Relaxed surfaces of CaLaGe3 (Cmcm)

Miller indices refer to the conventional cell with roughly a = 4.4 Å, b = 27.3 Å, c = 4.1 Å. A slab's termination, or an adsorbate's site, needn't be the most stable one. Unless it was free, the lattice is the bulk crystal's, which may come from another functional.

A (010) slab (2 Ca, 6 Ge and 2 La atoms), relaxed in RPBE:
10
Lattice="4.1208 0 0 0 4.462 0 0 0 26.9624" pbc="T T F"
Ca 1.03 0 7.928
Ge 3.091 2.231 8.405
Ge 1.03 2.231 10.047
La 3.091 0 11.431
Ge 1.03 2.231 12.728
Ge 3.091 2.231 14.234
La 1.03 0 15.531
Ge 3.091 2.231 16.915
Ge 1.03 2.231 18.557
Ca 3.091 0 19.034

A (010) slab with O added as an adsorbate (4 Ca, 12 Ge, 4 La and 1 O atoms), relaxed in RPBE with the first 10 atoms held:
21
Lattice="4.1208 4.462 0 -4.1208 4.462 0 0 0 26.9624" pbc="T T F"
Ca -3.091 4.462 6.678
Ca 1.03 4.462 6.678
Ge -1.03 2.231 7.155
Ge -1.03 6.693 7.155
Ge 1.03 2.231 8.797
Ge 1.03 6.693 8.797
La -1.03 4.462 10.181
La 3.091 4.462 10.181
Ge 1.03 2.231 11.478
Ge 1.03 6.693 11.478
Ge -1.054 2.273 12.99
Ge -1.006 6.735 12.99
La 1.03 4.417 14.177
La -3.091 4.556 14.174
Ge -1.276 2.173 15.681
Ge -0.785 6.635 15.681
Ge 1.03 2.399 16.841
Ca -1.225 4.406 17.84
Ca 3.285 4.406 17.84
Ge 1.03 6.41 17.866
O -3.091 3.619 18.702

A (010) slab with O added as an adsorbate (4 Ca, 12 Ge, 4 La and 1 O atoms), relaxed in RPBE with the first 10 atoms held:
21
Lattice="4.1208 4.462 0 -4.1208 4.462 0 0 0 26.9624" pbc="T T F"
Ca -3.091 4.462 6.678
Ca 1.03 4.462 6.678
Ge -1.03 2.231 7.155
Ge -1.03 6.693 7.155
Ge 1.03 2.231 8.797
Ge 1.03 6.693 8.797
La -1.03 4.462 10.181
La 3.091 4.462 10.181
Ge 1.03 2.231 11.478
Ge 1.03 6.693 11.478
Ge -1.025 2.329 12.86
Ge -0.987 6.754 13.129
La 1.031 4.457 14.114
La -3.087 4.573 14.103
Ge -1.166 2.269 15.362
Ge -0.746 6.758 15.849
Ge 0.965 2.284 16.705
Ca -1.536 4.159 17.815
Ca 2.59 4.866 17.823
Ge 0.052 6.734 18.527
O 1.907 6.745 18.707

A (010) slab (4 Ca, 12 Ge and 4 La atoms), relaxed in RPBE with the first 10 atoms held:
20
Lattice="4.1208 4.462 0 -4.1208 4.462 0 0 0 26.9624" pbc="T T F"
Ca -3.091 4.462 6.678
Ca 1.03 4.462 6.678
Ge -1.03 2.231 7.155
Ge -1.03 6.693 7.155
Ge 1.03 2.231 8.797
Ge 1.03 6.693 8.797
La -1.03 4.462 10.181
La 3.091 4.462 10.181
Ge 1.03 2.231 11.478
Ge 1.03 6.693 11.478
Ge -1.03 2.237 12.985
Ge -1.03 6.699 12.985
La -3.091 4.469 14.286
La 1.03 4.474 14.296
Ge -1.031 2.252 15.681
Ge -1.03 6.714 15.681
Ge 1.03 2.249 17.319
Ge 1.03 6.712 17.321
Ca -1.03 4.483 17.791
Ca 3.09 4.483 17.791

A (010) slab with CaGeLa beyond the crystal's formula (8 Ca, 22 Ge and 8 La atoms), relaxed in r2SCAN:
38
Lattice="6.0014 0 0 0.5764 5.9736 0 0 0 40.3499" pbc="T T F"
Ca 3.965 2.239 8.738
Ca 1.257 5.228 8.738
Ge 0.941 2.267 9.271
Ge 4.281 5.2 9.271
Ge 2.323 0.747 10.783
Ge 5.611 3.734 10.939
La 5.323 0.747 11.973
La 2.611 3.734 11.974
Ge 2.323 0.747 13.342
Ge 0.674 2.56 14.181
Ge 4.548 4.907 14.181
La 3.912 2.191 15.65
La 1.31 5.276 15.65
Ge 0.94 2.269 16.755
Ge 4.282 5.198 16.755
Ge 2.323 0.747 18.281
Ge 5.611 3.734 18.341
Ca 5.323 0.747 18.932
Ca 2.611 3.734 18.936
Ca 2.323 0.747 21.413
Ca 5.611 3.734 21.417
Ge 5.323 0.747 22.009
Ge 2.611 3.734 22.069
Ge 3.994 2.211 23.595
Ge 1.228 5.256 23.595
La 1.022 2.289 24.7
La 4.2 5.178 24.7
Ge 4.259 1.92 26.168
Ge 0.962 5.547 26.168
Ge 2.611 3.734 27.008
La 2.323 0.747 28.376
La 5.611 3.734 28.377
Ge 5.323 0.747 29.411
Ge 2.611 3.734 29.567
Ge 3.993 2.213 31.079
Ge 1.229 5.254 31.079
Ca 0.968 2.241 31.612
Ca 4.253 5.226 31.612

A (010) slab with Ca4Ge4 beyond the crystal's formula (6 Ca, 10 Ge and 2 La atoms), relaxed in r2SCAN:
18
Lattice="4.0347 0 0 0 4.4427 0 0 0 38.8059" pbc="T T F"
Ca 1.009 0 8.485
Ge 3.026 2.221 9.048
Ge 1.009 2.221 10.683
Ca 3.026 0 11.382
Ca 1.009 2.221 13.876
Ge 3.026 0 14.434
Ge 1.009 0 16.004
La 3.026 2.221 17.383
Ge 1.009 0 18.665
Ge 3.026 0 20.141
La 1.009 2.221 21.423
Ge 3.026 0 22.802
Ge 1.009 0 24.372
Ca 3.026 2.221 24.93
Ca 1.009 0 27.424
Ge 3.026 2.221 28.123
Ge 1.009 2.221 29.758
Ca 3.026 0 30.321

A (010) slab (2 Ca, 6 Ge and 2 La atoms), relaxed in r2SCAN:
10
Lattice="4.0347 0 0 0 4.4427 0 0 0 26.7349" pbc="T T F"
Ca 1.009 0 7.888
Ge 3.026 2.221 8.377
Ge 1.009 2.221 9.961
La 3.026 0 11.364
Ge 1.009 2.221 12.629
Ge 3.026 2.221 14.106
La 1.009 0 15.371
Ge 3.026 2.221 16.773
Ge 1.009 2.221 18.358
Ca 3.026 0 18.847

A (010) slab with O added as an adsorbate (4 Ca, 12 Ge, 4 La and 1 O atoms), relaxed in r2SCAN with the first 10 atoms held:
21
Lattice="4.0347 4.4427 0 -4.0347 4.4427 0 0 0 26.7349" pbc="T T F"
Ca -3.026 4.443 6.638
Ca 1.009 4.443 6.638
Ge -1.009 2.221 7.127
Ge -1.009 6.664 7.127
Ge 1.009 2.221 8.711
Ge 1.009 6.664 8.711
La -1.009 4.443 10.114
La 3.026 4.443 10.114
Ge 1.009 2.221 11.379
Ge 1.009 6.664 11.379
Ge -0.99 2.168 12.862
Ge -1.028 6.611 12.862
La 1.009 4.47 14.047
La -3.026 4.349 14.061
Ge -0.803 2.253 15.54
Ge -1.214 6.695 15.54
Ge 1.009 6.458 16.718
Ge 1.009 2.433 17.581
Ca -1.167 4.456 17.65
Ca 3.185 4.456 17.65
O -3.026 5.255 18.435

A (010) slab with O added as an adsorbate (4 Ca, 12 Ge, 4 La and 1 O atoms), relaxed in r2SCAN with the first 10 atoms held:
21
Lattice="4.0347 4.4427 0 -4.0347 4.4427 0 0 0 26.7349" pbc="T T F"
Ca -3.026 4.443 6.638
Ca 1.009 4.443 6.638
Ge -1.009 2.221 7.127
Ge -1.009 6.664 7.127
Ge 1.009 2.221 8.711
Ge 1.009 6.664 8.711
La -1.009 4.443 10.114
La 3.026 4.443 10.114
Ge 1.009 2.221 11.379
Ge 1.009 6.664 11.379
Ge -1.015 6.396 12.768
Ge -1.009 1.998 12.859
La -2.997 4.306 14.081
La 1.033 4.262 14.058
Ge -0.84 6.535 15.261
Ge -1.096 2.078 15.382
Ge 1.161 2.079 16.589
Ge 1.059 6.534 17.396
Ca -0.899 4.111 17.656
Ca 3.127 4.498 17.66
O -1.412 2.084 18.457

A (010) slab (4 Ca, 12 Ge and 4 La atoms), relaxed in r2SCAN with the first 10 atoms held:
20
Lattice="4.0347 4.4427 0 -4.0347 4.4427 0 0 0 26.7349" pbc="T T F"
Ca -3.026 4.443 6.638
Ca 1.009 4.443 6.638
Ge -1.009 2.221 7.127
Ge -1.009 6.664 7.127
Ge 1.009 2.221 8.711
Ge 1.009 6.664 8.711
La -1.009 4.443 10.114
La 3.026 4.443 10.114
Ge 1.009 2.221 11.379
Ge 1.009 6.664 11.379
Ge -1.008 2.22 12.862
Ge -1.009 6.662 12.862
La -3.026 4.444 14.146
La 1.009 4.443 14.146
Ge -1.009 2.226 15.541
Ge -1.009 6.669 15.541
Ge 1.009 2.228 17.128
Ge 1.009 6.672 17.129
Ca -1.009 4.45 17.612
Ca 3.026 4.45 17.612

A (010) slab with H added as an adsorbate (4 Ca, 12 Ge, 1 H and 4 La atoms), relaxed in RPBE with the first 14 atoms held:
21
Lattice="4.1208 4.462 0 -4.1208 4.462 0 0 0 26.9624" pbc="T T F"
Ca -3.091 4.462 6.678
Ca 1.03 4.462 6.678
Ge -1.03 2.231 7.155
Ge -1.03 6.693 7.155
Ge 1.03 2.231 8.797
Ge 1.03 6.693 8.797
La -1.03 4.462 10.181
La 3.091 4.462 10.181
Ge 1.03 2.231 11.478
Ge 1.03 6.693 11.478
Ge -1.03 2.231 12.984
Ge -1.03 6.693 12.984
La -3.091 4.462 14.281
La 1.03 4.462 14.281
Ge -1.03 2.231 15.653
Ge -1.03 6.693 15.653
Ge 1.03 2.417 17.18
Ge 1.03 6.507 17.18
Ca -1.288 4.462 18.009
Ca 3.348 4.462 18.009
H -3.091 4.462 19.324

A (010) slab with H added as an adsorbate (4 Ca, 12 Ge, 1 H and 4 La atoms), relaxed in RPBE with the first 14 atoms held:
21
Lattice="4.1208 4.462 0 -4.1208 4.462 0 0 0 26.9624" pbc="T T F"
Ca -3.091 4.462 6.678
Ca 1.03 4.462 6.678
Ge -1.03 2.231 7.155
Ge -1.03 6.693 7.155
Ge 1.03 2.231 8.797
Ge 1.03 6.693 8.797
La -1.03 4.462 10.181
La 3.091 4.462 10.181
Ge 1.03 2.231 11.478
Ge 1.03 6.693 11.478
Ge -1.03 2.231 12.984
Ge -1.03 6.693 12.984
La -3.091 4.462 14.281
La 1.03 4.462 14.281
Ge -0.93 6.693 15.55
Ge -1.257 2.231 15.8
Ge 1.086 2.231 16.928
Ca 3.286 4.39 17.85
Ca -0.835 4.534 17.85
Ge 1.351 6.693 18.054
H -1.43 2.231 19.09

A (010) slab with OH added as an adsorbate (4 Ca, 12 Ge, 1 H, 4 La and 1 O atoms), relaxed in RPBE with the first 14 atoms held:
22
Lattice="4.1208 4.462 0 -4.1208 4.462 0 0 0 26.9624" pbc="T T F"
Ca -3.091 4.462 6.678
Ca 1.03 4.462 6.678
Ge -1.03 2.231 7.155
Ge -1.03 6.693 7.155
Ge 1.03 2.231 8.797
Ge 1.03 6.693 8.797
La -1.03 4.462 10.181
La 3.091 4.462 10.181
Ge 1.03 2.231 11.478
Ge 1.03 6.693 11.478
Ge -1.03 2.231 12.984
Ge -1.03 6.693 12.984
La -3.091 4.462 14.281
La 1.03 4.462 14.281
Ge -1.036 2.238 15.65
Ge -1.024 6.7 15.65
Ge 1.03 2.463 17.155
Ge 1.03 6.446 17.159
Ca -1.329 4.469 18.049
Ca 3.39 4.469 18.049
O -3.091 4.455 19.536
H -3.091 3.78 20.233

A (010) slab with OH added as an adsorbate (4 Ca, 12 Ge, 1 H, 4 La and 1 O atoms), relaxed in RPBE with the first 14 atoms held:
22
Lattice="4.1208 4.462 0 -4.1208 4.462 0 0 0 26.9624" pbc="T T F"
Ca -3.091 4.462 6.678
Ca 1.03 4.462 6.678
Ge -1.03 2.231 7.155
Ge -1.03 6.693 7.155
Ge 1.03 2.231 8.797
Ge 1.03 6.693 8.797
La -1.03 4.462 10.181
La 3.091 4.462 10.181
Ge 1.03 2.231 11.478
Ge 1.03 6.693 11.478
Ge -1.03 2.231 12.984
Ge -1.03 6.693 12.984
La -3.091 4.462 14.281
La 1.03 4.462 14.281
Ge -1.03 2.265 15.629
Ge -1.03 6.659 15.629
Ge 1.03 2.231 17.159
Ge 1.03 6.693 17.159
Ca 3.091 4.462 17.838
Ca -1.03 4.462 18.178
O -1.03 4.462 20.204
H -1.03 4.462 21.167

A (010) slab with N added as an adsorbate (4 Ca, 12 Ge, 4 La and 1 N atoms), relaxed in RPBE with the first 14 atoms held:
21
Lattice="4.1208 4.462 0 -4.1208 4.462 0 0 0 26.9624" pbc="T T F"
Ca -3.091 4.462 6.678
Ca 1.03 4.462 6.678
Ge -1.03 2.231 7.155
Ge -1.03 6.693 7.155
Ge 1.03 2.231 8.797
Ge 1.03 6.693 8.797
La -1.03 4.462 10.181
La 3.091 4.462 10.181
Ge 1.03 2.231 11.478
Ge 1.03 6.693 11.478
Ge -1.03 2.231 12.984
Ge -1.03 6.693 12.984
La -3.091 4.462 14.281
La 1.03 4.462 14.281
Ge -0.841 2.307 15.669
Ge -1.218 6.771 15.672
Ge 1.032 6.566 16.82
Ca -1.205 4.527 17.888
Ca 3.27 4.527 17.89
Ge 1.032 2.485 18.213
N -3.088 5.291 18.849

A (010) slab with N added as an adsorbate (4 Ca, 12 Ge, 4 La and 1 N atoms), relaxed in RPBE with the first 14 atoms held:
21
Lattice="4.1208 4.462 0 -4.1208 4.462 0 0 0 26.9624" pbc="T T F"
Ca -3.091 4.462 6.678
Ca 1.03 4.462 6.678
Ge -1.03 2.231 7.155
Ge -1.03 6.693 7.155
Ge 1.03 2.231 8.797
Ge 1.03 6.693 8.797
La -1.03 4.462 10.181
La 3.091 4.462 10.181
Ge 1.03 2.231 11.478
Ge 1.03 6.693 11.478
Ge -1.03 2.231 12.984
Ge -1.03 6.693 12.984
La -3.091 4.462 14.281
La 1.03 4.462 14.281
Ge -1.029 2.231 15.75
Ge -1.029 6.693 15.75
Ge 1.031 2.53 17.477
Ge 1.031 6.394 17.477
Ca -1.244 4.462 17.906
Ca 3.306 4.462 17.905
N 1.031 4.462 18.094
